Relaxed surfaces of Nb6Ni16As4Ge3 (R-3m)

Miller indices refer to the conventional cell with roughly a = 8.0 Å, c = 19.7 Å. A slab's termination, or an adsorbate's site, needn't be the most stable one. Unless it was free, the lattice is the bulk crystal's, which may come from another functional.

A (10-11) slab (8 As, 6 Ge, 12 Nb and 32 Ni atoms), relaxed in r2SCAN with the first 22 atoms held:
58
Lattice="8.0259 0 0 -4.0129 6.9572 0 0 0 26.6894" pbc="T T F"
As 4.013 0 11.433
Ge -2.006 3.479 11.433
Ge 2.006 3.479 11.433
Ni 0 4.628 12.425
Ni 2.704 1.548 12.542
Ni 5.321 1.548 12.542
Ni 4.013 3.817 12.542
Nb 0 1.865 12.733
Nb -2.413 6.014 12.745
Nb 2.413 6.014 12.745
Ni -1.868 3.567 13.944
Ni 1.868 3.567 13.944
Ni 0 6.776 13.954
Ni 0 0.012 14.741
As 2.006 1.157 14.71
As 6.019 1.157 14.71
Ni 4.013 2.303 14.679
As 0 4.636 14.71
Ge 4.013 4.636 14.71
Ni 0 2.496 15.466
Ni -1.868 5.705 15.476
Ni 1.868 5.705 15.476
Ni 2.042 1.164 7.736
Ni 5.984 1.164 7.736
Ni 4.013 4.589 7.754
As 4.013 2.314 7.875
Ge 0 2.333 8.062
As -2.001 5.783 8.064
As 2.001 5.783 8.064
Ni 0 4.648 8.305
Ni 4.013 6.953 8.387
Ni 2.124 3.382 8.939
Ni 5.902 3.382 8.939
Ni 4.013 0.173 8.971
Nb 1.598 0.931 10.19
Nb 6.428 0.931 10.19
Nb 4.013 5.102 10.22
Ni 4.013 2.343 10.322
Ni 0 3.094 10.327
Ni -1.339 5.418 10.313
Ni 1.339 5.418 10.313
Nb 2.303 3.222 16.662
Nb 5.723 3.222 16.662
Nb 4.013 0.518 16.764
Ni 4.013 5.511 16.846
Ni 1.288 0.811 16.91
Ni 6.738 0.811 16.91
Ni 0 4.645 17.052
Ge -2.081 5.673 18.141
Ge 2.081 5.673 18.141
Nb 4.013 3.514 18.662
Ni 0 0.068 18.814
Ni -1.24 3.646 18.969
Ni 1.24 3.646 18.969
Ni 0 6.263 18.997
Nb 2.377 1.304 19.105
Nb 5.648 1.304 19.105
As 0 2.011 20.088

A (0001) slab (8 As, 6 Ge, 12 Nb and 32 Ni atoms), relaxed in r2SCAN with the first 17 atoms held:
58
Lattice="8.0259 0 0 -4.0129 6.9506 0 0 0 27.9002" pbc="T T F"
Nb -1.6 3.71 12.624
Nb 1.6 3.71 12.624
Nb 0 6.481 12.624
Ni 0 1.511 12.86
Ni 4.013 2.317 12.94
Ni -2.704 6.195 12.86
Ni 2.704 6.195 12.86
As 2.006 1.158 13.95
As 6.019 1.158 13.95
As 4.013 4.634 13.95
Ni 0 0 14.96
Ni 4.013 0.806 15.04
Ni 2.704 3.072 15.04
Ni 5.321 3.072 15.04
Nb 0 2.787 15.276
Nb -1.6 5.557 15.276
Nb 1.6 5.557 15.276
As 2.113 3.414 7.546
Ni 4.001 2.324 8.39
Ni -0.046 3.112 8.454
Ni 1.294 5.435 8.454
Ni -1.417 5.452 8.502
Nb 1.589 0.934 8.82
Nb 3.998 5.108 8.82
Nb 6.459 0.905 8.869
Ni 4.025 0.144 9.742
Ni 5.901 3.393 9.742
Ni 2.136 3.4 10.003
Ni -0.045 4.66 10.525
As 4.05 2.295 10.631
Ge 0.001 2.358 10.683
Ge -2.015 5.797 10.692
Ge 1.972 5.771 10.683
Ni 8.008 0.01 10.794
Ni 2.168 1.227 11.403
Ni 5.888 1.234 11.427
Ni 4.034 4.459 11.403
Ni 1.877 1.068 16.484
Ni 6.173 1.07 16.489
Ni 4.027 4.791 16.484
Ni 4.006 2.321 17.112
Ge -2.001 3.483 17.233
Ge 1.978 3.492 17.224
Ge -0.004 6.942 17.233
As -3.974 6.928 17.252
Ni -0.033 4.653 17.362
Ni 0.004 2.159 17.94
Ni 2.145 5.868 17.94
Ni -2.134 5.866 18.181
Nb 2.404 1.401 19.072
Nb 5.584 1.41 19.092
Nb 4.001 4.168 19.072
Ni 7.983 0.024 19.52
Ni -1.405 3.875 19.462
Ni 1.281 3.894 19.452
Ni -0.045 6.23 19.462
As -0.01 2.21 20.39
As 2.094 5.855 20.39

A (11-20) slab (12 As, 9 Ge, 18 Nb and 48 Ni atoms), relaxed in r2SCAN with the first 39 atoms held:
87
Lattice="8.0316 0 0 0.0115 11.3543 0 0 0 27.1098" pbc="T T F"
Ge 2.011 2.839 10.996
As 6.027 2.839 10.996
As 2.017 8.516 10.996
Ge 6.032 8.516 10.996
Ni 0.013 4.362 11.135
Ni 8.03 6.992 11.135
Nb 1.616 0.011 11.403
Nb 6.427 11.344 11.403
Ni 4.032 3.773 11.694
Ni 4.011 7.582 11.694
Ge 4.016 0 13.002
Ni 2.72 1.921 13.002
Ni 5.339 1.922 13.002
Nb 0.018 2.274 13.002
Ni 1.865 4.35 13.002
Ni 6.183 4.368 13.002
As 0.006 5.677 13.002
As 4.022 5.677 13.002
Ni 1.86 6.987 13.002
Ni 6.178 7.005 13.002
Nb 8.026 9.081 13.002
Ni 2.704 9.433 13.002
Ni 5.323 9.433 13.002
Ni 4.032 3.773 14.311
Ni 4.011 7.582 14.311
Nb 1.616 0.011 14.602
Nb 6.427 11.344 14.602
Ni 0.013 4.362 14.87
Ni 8.03 6.992 14.87
Ge 2.011 2.839 15.009
As 6.027 2.839 15.009
As 2.017 8.516 15.009
Ge 6.032 8.516 15.009
Ni 4.009 1.315 15.147
Ni 4.035 10.039 15.147
Nb 2.406 5.666 15.416
Nb 5.637 5.688 15.416
Ni 8.021 1.904 15.707
Ni 0.022 9.45 15.707
Nb 2.608 5.653 8.008
Nb 5.435 5.701 8.008
As 4.016 0 8.598
As 0 0 8.931
Ni 1.337 3.674 8.918
Ni 6.692 3.688 8.934
Ge 0.006 5.677 8.891
Ni 1.351 7.666 8.934
Ni 6.706 7.681 8.918
Ni 2.122 1.285 9.12
Ni 5.897 1.274 9.121
Nb 4.018 3.289 9.116
Nb 4.025 8.065 9.116
Ni 2.146 10.08 9.121
Ni 5.921 10.069 9.12
Ni 8.02 1.886 10.298
Ni 0.023 9.468 10.298
Nb 2.414 5.67 10.567
Nb 5.629 5.684 10.567
Ni 4.002 1.238 10.826
Ni 4.041 10.117 10.826
Ge 0.006 5.677 16.89
Ni 5.884 1.328 16.98
Ni 2.156 1.359 17.026
Nb 4.016 3.584 16.97
Ni 1.305 3.741 16.992
Ni 6.72 3.733 16.996
Ni 1.324 7.621 16.996
Ni 6.739 7.613 16.992
Nb 4.028 7.771 16.97
Ni 2.159 10.026 16.98
Ni 5.887 9.995 17.026
As 0 0 17.123
As 4.016 0 17.285
Ni 8.03 2.012 18.288
Ni 0.013 9.342 18.288
Nb 2.18 5.67 18.545
Nb 5.864 5.685 18.545
Ni 4.05 1.867 18.723
Ni 3.993 9.488 18.723
Ge 2.003 2.921 19.094
As 6.061 2.969 19.136
Ni 0.036 4.442 19.071
Ni 8.007 6.912 19.071
As 1.982 8.385 19.136
Ge 6.04 8.433 19.094
Ni 4.004 4.318 19.465
Ni 4.039 7.037 19.465

A (10-14) slab (12 As, 9 Ge, 18 Nb and 48 Ni atoms), relaxed in r2SCAN with the first 39 atoms held:
87
Lattice="8.0259 0 0 0 11.3543 0 0 0 27.1453" pbc="T T F"
As 2.006 2.837 11.014
As 6.019 2.837 11.014
Ge 2.006 8.514 11.014
Ge 6.019 8.514 11.014
Ni 4.013 1.307 11.169
Ni 4.013 10.025 11.161
Nb 2.413 5.685 11.406
Nb 5.612 5.685 11.406
Ni 0 1.919 11.7
Ni 0 9.43 11.724
Ni 2.145 1.311 13.03
Ni 5.881 1.311 13.03
Nb 4.013 3.399 13.037
Ni 1.308 3.769 13.01
Ni 6.717 3.769 13.01
As 0 5.673 13.022
Ni 1.308 7.578 13.034
Ni 6.717 7.578 13.034
Nb 4.013 7.947 13.006
Ni 2.145 10.035 13.013
Ni 5.881 10.035 13.013
Ge 0 11.35 13.022
As 4.013 11.35 13.022
Ni 0 1.916 14.32
Ni 0 9.427 14.343
Nb 2.413 5.661 14.638
Nb 5.612 5.661 14.638
Ni 4.013 1.321 14.882
Ni 4.013 10.039 14.874
Ge 2.006 2.832 15.03
Ge 6.019 2.832 15.03
As 2.006 8.51 15.03
As 6.019 8.51 15.03
Ni 0 4.344 15.177
Ni 0 6.981 15.185
Nb 1.6 0.004 15.422
Nb 6.426 0.004 15.422
Ni 4.013 3.749 15.74
Ni 4.013 7.592 15.716
Nb 1.412 11.343 8.042
Nb 6.614 11.343 8.042
As 0 5.677 8.647
As 4.013 0.001 8.905
Ge 4.013 5.666 8.938
Ni 2.695 9.341 8.944
Ni 5.331 9.341 8.944
Ni 2.687 2.005 8.952
Ni 5.338 2.005 8.952
Nb 0 2.352 9.137
Ni 1.909 4.414 9.131
Ni 6.117 4.414 9.131
Ni 1.911 6.948 9.133
Ni 6.115 6.948 9.133
Nb 0 8.997 9.135
Ni 4.013 3.776 10.337
Ni 4.013 7.55 10.337
Nb 1.603 11.352 10.594
Nb 6.423 11.352 10.594
Ni 0 4.449 10.832
Ni 0 6.945 10.841
As 4.013 0.002 16.881
Ni 2.711 1.934 17.031
Ni 5.315 1.934 17.031
Nb 0 2.054 16.974
Ni 1.877 4.332 17.021
Ni 6.149 4.332 17.021
Ni 1.875 7.013 17.04
Ni 6.151 7.013 17.04
Nb 0 9.273 17.007
Ni 2.718 9.417 17.002
Ni 5.308 9.417 17.002
Ge 4.013 5.674 17.144
As 0 5.67 17.297
Ni 4.013 3.652 18.314
Ni 4.013 7.691 18.302
Nb 1.855 11.349 18.571
Nb 6.171 11.349 18.571
Ni 0 3.788 18.725
Ni 0 7.539 18.736
Ni 4.013 1.211 19.141
As 2.024 2.715 19.141
As 6.002 2.715 19.141
Ge 2.035 8.613 19.128
Ge 5.99 8.613 19.128
Ni 4.013 10.098 19.118
Ni 0 1.318 19.495
Ni 0 9.988 19.488

A (01-12) slab (8 As, 6 Ge, 12 Nb and 32 Ni atoms), relaxed in r2SCAN:
58
Lattice="8.0259 0 0 0 8.0316 0 0 0 26.1343" pbc="T T F"
Ge 5.921 2.068 7.57
As 5.922 6 7.561
Ni 6.933 4.034 8.169
Ni 3.773 1.417 8.323
Ni 3.805 6.7 8.321
Ni 1.625 3.933 8.431
Nb 4.212 4.057 8.654
Ni 6.046 0.036 8.825
Ni 8.011 1.965 8.945
Ni 1.925 0.009 8.994
Ni 0.068 6.06 8.954
As 7.97 0.001 10.112
Ge 4.041 0.022 10.183
Nb 2.382 2.376 10.242
As 8.018 4.017 10.177
Nb 2.383 5.674 10.218
Nb 5.635 2.416 10.289
Nb 5.667 5.657 10.26
Ni 1.81 0.007 11.631
Ni 6.18 0.002 11.573
Ni 0.017 1.798 11.615
Ni 0.011 6.238 11.619
Ni 3.993 1.291 12.128
Ni 1.277 4.018 12.101
Ni 6.76 4.022 12.113
Ni 3.992 6.758 12.109
Nb 4.005 4.042 12.357
As 2.003 2.022 13.084
As 6.016 2.011 13.05
Ge 1.999 6.027 13.075
Ge 6.012 6.037 13.059
Nb 8.018 8.023 13.777
Ni 2.747 0.011 14.022
Ni 5.29 0.015 14.034
Ni 8.006 2.742 14.006
Ni 8.005 5.306 14.026
Ni 4.03 2.235 14.52
Ni 5.823 4.026 14.503
Ni 4.024 5.827 14.515
Ni 2.167 4.031 14.562
Nb 1.622 1.617 15.846
Nb 6.395 1.657 15.893
Nb 1.654 6.408 15.874
Nb 6.396 6.391 15.916
As 4.005 0.016 15.957
Ge 0.028 4.011 15.951
As 3.957 4.032 16.022
Ni 5.938 4.024 17.14
Ni 3.998 2.068 17.19
Ni 4.081 6.004 17.18
Ni 2.033 3.997 17.309
Nb 0.199 8.007 17.48
Ni 5.638 0.1 17.703
Ni 7.786 2.616 17.811
Ni 7.818 5.364 17.813
Ni 2.92 -0.001 17.965
Ge 1.908 1.965 18.564
As 1.91 6.065 18.573

A (21-31) slab (16 As, 12 Ge, 24 Nb and 64 Ni atoms), relaxed in r2SCAN with the first 51 atoms held:
116
Lattice="8.0316 0 0 -3.9986 17.4979 0 0 0 27.2204" pbc="T T F"
Ge 2.011 4.143 11.553
As 6.027 4.143 11.553
Ge 4.027 12.892 11.553
Ni 4.009 2.629 11.768
Ni 4.032 5.213 12.018
Ni 2.704 11.022 11.994
Ni 5.323 11.022 11.994
Ni 4.043 16.865 11.962
Nb -0.006 10.679 12.075
Ni 4.023 0.069 12.371
Nb 1.616 1.484 12.598
Nb 6.416 1.463 12.603
Ni 1.86 8.641 12.555
Ni -1.854 8.658 12.551
As 0.006 7.366 12.855
As 4.022 7.366 12.855
As -1.994 16.115 12.855
Ge 2.022 16.115 12.855
Nb -1.604 13.249 13.113
Nb 1.627 13.27 13.108
Ni 1.865 6.074 13.16
Ni 6.183 6.092 13.156
Ni 4.02 14.664 13.34
Nb 0.018 4.054 13.636
Ni 2.72 3.711 13.717
Ni 5.339 3.711 13.717
Ni 4.011 9.52 13.692
Ni 0.001 15.366 13.749
Ni 4.035 12.104 13.943
Ge 4.016 1.841 14.157
Ge -1.999 10.59 14.157
As 2.017 10.59 14.157
Ni -0.002 9.075 14.372
Ni 4.032 5.813 14.566
Ni 0.022 11.659 14.622
Ni -1.306 17.468 14.598
Ni 1.313 17.469 14.598
Nb 4.016 17.125 14.679
Ni 0.013 6.515 14.975
Nb 2.406 7.91 15.207
Nb 5.637 7.93 15.202
Ni -2.15 15.087 15.159
Ni 2.168 15.105 15.155
Ge 2.011 5.064 15.459
As 6.027 5.064 15.459
As 0.011 13.813 15.459
As 4.027 13.813 15.459
Nb 1.616 2.218 15.712
Nb 6.416 2.197 15.717
Ni -2.145 12.521 15.764
Ni 2.173 12.538 15.76
Nb 5.67 6.09 7.792
Nb 3.08 6.263 8.24
As 2.244 10.602 8.447
Ni -1.294 8.242 8.581
Ni 1.407 8.438 8.671
Nb 4.082 8.659 8.652
Ge 0.175 6.38 8.811
Ni 1.389 4.458 9.355
Ni 6.741 4.487 9.352
Nb 4.051 4.17 9.618
Ni 0.212 10.476 9.563
As 4.028 0.847 9.948
Ni 3.956 11.028 9.927
Ni 2.121 2.179 10.103
Ni 5.92 2.179 10.094
As 0.004 0.891 10.196
Ge -1.952 9.815 10.151
Nb 1.676 12.542 10.22
Nb 5.547 6.78 10.355
Nb 2.38 6.915 10.601
Nb -1.2 12.639 10.602
Ni 0.014 8.242 10.687
Ni -1.856 17.203 10.687
Ni 1.916 17.179 10.68
Ni -2.637 14.813 11.044
Ni 2.632 14.753 11.035
Ni -0.009 3.049 11.097
Ni 3.967 8.942 11.141
Nb 0.044 15.19 11.143
Ni 0.001 5.647 11.279
Ni 4.002 3.594 16.063
Nb 4.029 10.324 16.234
Ni 0.001 16.02 16.214
Ni -1.288 10.185 16.296
Ni 1.316 10.189 16.292
Ni 0.002 4.267 16.361
Ni 4.035 1.072 16.544
Ge 0.007 8.273 16.637
Ni 4.032 15.757 16.745
As -1.982 17.014 16.867
Ge 2.006 17.003 16.867
Ni 0 0.707 17.06
Ni 0.013 12.186 17.148
Nb 4.018 6.263 17.206
Ni -1.304 6.411 17.175
Ni 1.31 6.418 17.175
Ni 4.014 12.459 17.486
Ni 2.173 4.145 17.797
Ni 5.874 4.129 17.758
Ni 2.08 1.603 18.063
Ni 5.973 1.598 18.068
Ge -1.996 11.489 18.132
As 0.008 2.777 18.193
Nb 2.186 8.668 18.245
Nb 5.871 8.679 18.247
As 2.008 11.459 18.16
As 4.026 2.798 18.361
Ni -0.018 9.994 18.468
Ni 0.007 5.021 18.834
Ni 4.045 10.219 18.821
Ni 0.042 7.58 19.038
Ni 4.047 4.984 19.32
Ge 2.003 6.119 19.416
As 6.065 6.165 19.432
Ni 4.007 7.549 19.449

A (10-17) slab (16 As, 12 Ge, 24 Nb and 64 Ni atoms), relaxed in r2SCAN with the first 46 atoms held:
116
Lattice="8.0259 0 0 -4.0129 17.4946 0 0 0 25.2614" pbc="T T F"
Ni 0 7.243 10.681
Ni 4.013 3.957 10.901
Ni -1.308 15.638 10.902
Ni 1.308 15.638 10.902
Ni 0 9.803 10.957
Nb 4.013 15.285 11.014
Ni 0 4.674 11.278
Nb 2.413 6.085 11.508
Nb 5.612 6.085 11.508
Ni -2.145 13.251 11.487
Ni 2.145 13.251 11.487
As 2.006 3.222 11.78
As 6.019 3.222 11.78
Ge 0 11.969 11.78
As 4.013 11.969 11.78
Nb 1.6 0.359 12.052
Nb 6.426 0.359 12.052
Ni -2.145 10.687 12.074
Ni 2.145 10.687 12.074
Ni 4.013 1.769 12.282
Nb 4.013 8.653 12.547
Ni 0 14.135 12.603
Ni 0 2.486 12.659
Ni -1.308 8.3 12.658
Ni 1.308 8.3 12.658
Ni 0 16.695 12.88
As 0 6.443 13.083
Ge -2.006 15.191 13.083
Ge 2.006 15.191 13.083
Ni 4.013 13.686 13.287
Ni 1.308 4.587 13.509
Ni 6.717 4.587 13.509
Ni 0 10.401 13.508
Nb 4.013 4.234 13.62
Ni 4.013 16.246 13.564
Ni 4.013 11.118 13.884
Ni 2.145 2.2 14.093
Ni 5.881 2.2 14.093
Nb -1.6 12.528 14.114
Nb 1.6 12.528 14.114
Ge 0 0.918 14.386
As 4.013 0.918 14.386
As -2.006 9.665 14.386
As 2.006 9.665 14.386
Nb 2.413 6.802 14.659
Nb 5.612 6.802 14.659
Ni 0 0.758 7.788
Ge 2.04 2.164 7.825
Ge 5.985 2.164 7.825
Ni 0 3.314 7.947
As 4.013 11.072 7.995
Ni 4.013 0.737 8.187
Ni 4.013 3.286 8.406
Ni 2.604 9.232 8.354
Ni 5.421 9.232 8.354
Ni 4.013 15.597 8.397
Nb 0 8.922 8.657
Ni 0 15.815 8.748
As 0 5.505 8.876
Ni 1.86 6.849 9.009
Ni 6.166 6.849 9.009
Nb -2.175 17.094 8.994
Nb 2.175 17.094 8.994
Ge 4.013 5.519 9.071
As -2.046 14.246 9.055
As 2.046 14.246 9.055
Ni 1.873 4.236 9.456
Ni 6.153 4.236 9.456
Nb -1.606 11.378 9.5
Nb 1.606 11.378 9.5
Ni 4.013 12.892 9.579
Ni 4.013 7.679 9.849
Nb 0 2.025 10.03
Ni 0 13.519 9.98
Ni 2.713 1.89 10.071
Ni 5.313 1.89 10.071
Ni 4.013 10.271 10.302
Ge 2.07 8.741 10.532
Ge 5.956 8.741 10.532
As 4.013 0.041 10.618
Ni -1.885 17.138 14.706
Ni 1.885 17.138 14.706
Ni 0 8.127 14.928
Ni 0 3.143 15.142
Nb 0 15.195 15.144
Ni 4.013 8.922 15.283
Ni -2.697 14.826 15.253
Ni 2.697 14.826 15.253
Ni 0 5.683 15.524
Ge 2.063 4.17 15.635
Ge 5.963 4.17 15.635
As 4.013 12.811 15.858
Ni 4.013 2.573 15.993
Nb 0 10.542 16.122
Ni 2.624 10.947 16.221
Ni 5.402 10.947 16.221
Ni 4.013 16.917 16.179
Ni 4.013 5.165 16.305
Ni 4.013 0.041 16.571
Nb 1.608 1.536 16.636
Nb 6.418 1.536 16.636
Ni -1.923 8.551 16.587
Ni 1.923 8.551 16.587
Nb -1.422 13.195 16.729
Nb 1.422 13.195 16.729
Ge 4.013 7.359 17.041
Ni 1.863 6.073 17.165
Ni 6.163 6.073 17.165
As -1.999 16.205 17.165
As 1.999 16.205 17.165
As 0 7.507 17.325
Ni 4.013 14.707 17.26
Nb 0 3.928 17.503
Ni 0 15.177 17.723
Ni 2.558 3.55 17.786
Ni 5.467 3.55 17.786

A (20-25) slab (16 As, 12 Ge, 24 Nb and 64 Ni atoms), relaxed in r2SCAN with the first 46 atoms held:
116
Lattice="8.0259 0 0 -4.0129 17.5025 0 0 0 25.2569" pbc="T T F"
Nb -1.6 11.434 10.629
Nb 1.6 11.434 10.629
As 0 5.526 10.897
Ge 4.013 5.526 10.897
Ge -2.006 14.277 10.897
Ge 2.006 14.277 10.897
Ni 1.868 6.804 11.207
Ni 6.158 6.804 11.207
Nb -2.413 17.12 11.164
Nb 2.413 17.12 11.164
Ni 0 15.714 11.386
Ni 4.013 3.351 11.742
Nb 0 8.835 11.692
Ni 2.704 9.201 11.75
Ni 5.321 9.201 11.75
Ni 4.013 15.006 11.798
Ni 4.013 0.776 11.999
As 2.006 2.3 12.199
As 6.019 2.3 12.199
As 4.013 11.051 12.199
Ni 0 3.824 12.399
Ni 4.013 7.097 12.6
Ni -2.704 12.902 12.648
Ni 2.704 12.902 12.648
Ni 0 1.25 12.657
Nb 0 13.268 12.706
Ni 0 6.389 13.012
Nb 2.413 4.983 13.234
Nb 5.612 4.983 13.234
Ni -1.868 15.299 13.192
Ni 1.868 15.299 13.192
Ge 2.006 7.826 13.502
Ge 6.019 7.826 13.502
As 0 16.577 13.502
Ge 4.013 16.577 13.502
Ni 2.145 0.353 13.812
Ni 5.881 0.353 13.812
Nb -1.6 10.669 13.769
Nb 1.6 10.669 13.769
Ni 4.013 9.263 13.992
Nb 4.013 2.384 14.297
Ni 4.013 14.402 14.347
Ni 1.308 2.75 14.355
Ni 6.717 2.75 14.355
Ni 0 8.555 14.403
Ni 4.013 11.828 14.604
Ni 0 2.259 7.542
Ni -1.448 8.17 7.505
Ni 1.448 8.17 7.505
Nb 4.013 8.565 7.784
Ni 4.013 1.856 8.04
As 4.013 12.103 7.964
Ge 1.994 3.303 8.13
Ge 6.032 3.303 8.13
Ni -2.141 10.695 8.124
Ni 2.141 10.695 8.124
Ge 0 11.963 8.233
Nb 1.42 0.301 8.562
Nb 6.606 0.301 8.562
Ni 0 4.626 8.7
Nb 2.415 6.161 8.652
Nb 5.611 6.161 8.652
Ni -2.098 13.173 8.703
Ni 2.098 13.173 8.703
Ni 0 9.775 9.013
Ni -1.383 15.552 9.048
Ni 1.383 15.552 9.048
Ni 4.013 4.057 9.062
Nb 4.013 15.148 9.158
Ni 0 7.167 9.293
As 0 17.423 9.43
As -1.947 8.788 9.644
As 1.947 8.788 9.644
Ni 4.013 10.335 9.763
Ni 0 13.516 9.986
Ni 2.715 1.927 10.06
Ni 5.311 1.927 10.06
Nb 0 2.304 10.121
Ni 4.013 7.766 10.15
Ni 4.013 12.775 10.372
Ni 1.89 4.26 10.537
Ni 6.136 4.26 10.537
As 0 4.655 14.673
As -1.935 13.343 14.751
As 1.935 13.343 14.751
Ni 0 14.886 14.979
Ni -1.312 6.493 15.243
Ni 1.312 6.493 15.243
Nb 4.013 6.636 15.223
Ni 0 0.598 15.341
Ni 0 12.289 15.412
Ni 4.013 0.019 15.715
Ni 2.148 8.852 15.794
Ni 5.878 8.852 15.794
Nb -2.417 15.981 15.776
Nb 2.417 15.981 15.776
Ge 2.041 1.366 16.22
Ge 5.985 1.366 16.22
Ge 0 10.127 16.208
Nb 2.176 4.201 16.292
Nb 5.85 4.201 16.292
Ni -2.146 11.442 16.265
Ni 2.146 11.442 16.265
As 4.013 10.122 16.444
Ni 0 2.875 16.497
Nb 4.013 13.487 16.627
Ni 4.013 2.653 16.868
Ni 0 7.889 16.876
Ni -1.417 13.848 16.919
Ni 1.417 13.848 16.919
Ni 0 5.293 17.101
Ni 4.013 7.912 17.322
As 0 15.687 17.282
Ni 4.013 5.33 17.49
As 1.985 6.742 17.471
As 6.041 6.742 17.471

A (11-23) slab (12 As, 9 Ge, 18 Nb and 48 Ni atoms), relaxed in r2SCAN with the first 29 atoms held:
87
Lattice="8.0316 0 0 4.0101 13.3102 0 0 0 24.4229" pbc="T T F"
Ni 4.023 13.139 10.813
Nb 4.004 2.178 10.861
Ni 1.302 2.028 11.18
Ni 6.714 2.028 11.18
Ge 2.011 4.234 11.206
As 6.027 4.234 11.206
Ni 2.72 6.44 11.232
Ni 5.339 6.44 11.233
As 4.016 10.889 11.206
As 8.032 10.889 11.206
Nb 8.049 6.289 11.551
Ni 4.009 8.638 11.599
Nb 6.416 13.076 12.226
Nb 9.648 13.067 12.245
Ni 4.032 4.467 12.349
Ni 8.021 8.893 12.371
Ni 5.87 10.33 12.391
Ni 10.188 10.323 12.407
Ni 8.045 3.709 12.643
Ge 8.037 1.208 12.918
As 6.027 7.863 12.918
Ge 10.042 7.863 12.918
Ni 4.009 12.017 13.192
Ni 1.865 5.404 13.429
Ni 6.183 5.396 13.445
Ni 4.032 6.834 13.465
Ni 8.021 11.26 13.487
Nb 2.406 2.659 13.59
Nb 5.637 2.65 13.61
As 4.003 3.672 7.609
Ni 4.015 5.977 7.633
Ge 5.977 10.262 7.727
As 10.087 10.276 7.715
As 8.029 3.892 7.841
Ni 2.617 7.977 7.77
Ni 5.418 7.964 7.774
Ni 6.776 12.454 7.888
Ni 9.278 12.457 7.916
Nb 8.026 8.115 8.129
Ni 4.012 1.419 8.314
Nb 4.033 12.247 8.384
Nb 6.392 5.786 8.859
Nb 9.675 5.785 8.86
Ni 8.039 10.58 8.87
Ni 8.04 1.743 8.96
Ni 2.163 3.122 8.984
Ni 5.86 3.129 8.954
Ni 4.017 9.781 9.138
As 6.05 0.707 9.325
Ge 1.997 0.681 9.37
Ge 4.011 7.328 9.528
Ni 4.014 4.674 9.795
Ni 10.183 11.447 10.04
Ni 5.878 11.459 10.026
Ni 8.024 3.973 10.147
Ni 8.041 12.938 10.071
Nb 6.408 8.74 10.195
Nb 9.641 8.737 10.205
Ni 8.081 7.084 14.172
Nb 4.024 9.402 14.314
Ge 10.093 11.479 14.549
Ni 1.339 0.385 14.619
Ni 6.676 0.413 14.615
Ni 6.801 9.262 14.59
Ni 9.265 9.293 14.618
As 3.97 4.817 14.709
As 5.946 11.42 14.656
As 8.015 4.834 14.807
Nb 4 0.157 15.015
Ni 8.023 2.55 15.006
Nb 5.757 6.989 15.55
Ni 3.991 2.661 15.727
Ni 6.012 4.131 15.715
Nb 2.546 7.348 15.723
Ni 1.989 4.207 15.781
Ni 3.959 11.648 16.032
Ni 8.003 10.954 16.067
As 1.961 1.807 16.414
Ge 6.026 1.801 16.44
Ni 8.5 6.231 16.519
Ge 7.911 8.481 16.637
Nb 5.15 9.392 16.641
Ni 6.258 12.614 16.65
Ni 9.772 12.606 16.648
Ni 8.009 0.63 16.694
Ni 4.058 5.761 16.83
Nb 10.242 10.002 16.827
